Relaxed crystal structures

Na2BrCl (R-3m), relaxed in PBE:
{"group": "R-3m", "cell": {"a": 4.148, "c": 20.335}, "sites": [["Cl", "3a", 0, 0, 0], ["Br", "3b", 0, 0, 0.5], ["Na", "6c", 0, 0, 0.2542]]}

NaCl (P63/mmc), relaxed in PBE:
{"group": "P6_3/mmc", "cell": {"a": 4.782, "c": 5.657}, "sites": [["Na", "2c", "1/3", "2/3", 0.25], ["Cl", "2d", "1/3", "2/3", 0.75]]}

NaCl (F-43m), relaxed in PBE:
{"group": "F-43m", "cell": {"a": 6.256}, "sites": [["Na", "4a", 0, 0, 0], ["Cl", "4c", 0.25, 0.25, 0.25]]}

Na3ICl2 (Cmcm), relaxed in PBE:
{"group": "Cmcm", "cell": {"a": 14.78, "b": 8.763, "c": 6.048}, "sites": [["Na", "4c", 0, 0.2098, 0.25], ["Na", "8g", 0.1823, 0.6525, 0.25], ["I", "4c", 0, 0.8303, 0.25], ["Cl", "8g", 0.1723, 0.3429, 0.25]]}

NaCl (Pm-3m), relaxed in PBE:
{"group": "Pm-3m", "cell": {"a": 3.507}, "sites": [["Na", "1a", 0, 0, 0], ["Cl", "1b", 0.5, 0.5, 0.5]]}

NaCl (P42/mnm), relaxed in PBE:
{"group": "P4_2/mnm", "cell": {"a": 7.528, "c": 4.508}, "sites": [["Na", "4g", 0.3237, 0.6763, 0], ["Cl", "4f", 0.3143, 0.3143, 0]]}

Na3ICl2 (C2/c), relaxed in PBE:
{"group": "C2/c", "cell": {"a": 15.012, "b": 8.641, "c": 7.779, "beta": 129.56}, "sites": [["I", "4e", 0, 0.088, 0.25], ["Cl", "8f", 0.3359, 0.0812, 0.2476], ["Na", "4e", 0, 0.4413, 0.25], ["Na", "8f", 0.3111, 0.4044, 0.2254]]}

NaClO2 (C2/c), relaxed in PBE:
{"group": "C2/c", "cell": {"a": 6.622, "b": 6.68, "c": 6.993, "beta": 122.46}, "sites": [["Na", "4e", 0, 0.1127, 0.25], ["Cl", "4e", 0, 0.5849, 0.25], ["O", "8f", 0.2304, 0.4474, 0.3425]]}

Na4ICl3 (P63/mmc), relaxed in PBE:
{"group": "P6_3/mmc", "cell": {"a": 9.906, "c": 5.971}, "sites": [["I", "2c", "1/3", "2/3", 0.25], ["Na", "2d", "1/3", "2/3", 0.75], ["Na", "6h", 0.1538, 0.3076, 0.25], ["Cl", "6h", 0.8374, 0.6748, 0.25]]}

Na4ICl3 (Cmcm), relaxed in PBE:
{"group": "Cmcm", "cell": {"a": 9.832, "b": 17.13, "c": 5.973}, "sites": [["I", "4c", 0, 0.0862, 0.25], ["Cl", "4c", 0, 0.5813, 0.25], ["Cl", "8g", 0.2387, 0.3306, 0.25], ["Na", "4c", 0, 0.8983, 0.25], ["Na", "4c", 0, 0.4181, 0.25], ["Na", "8g", 0.2731, 0.1729, 0.25]]}
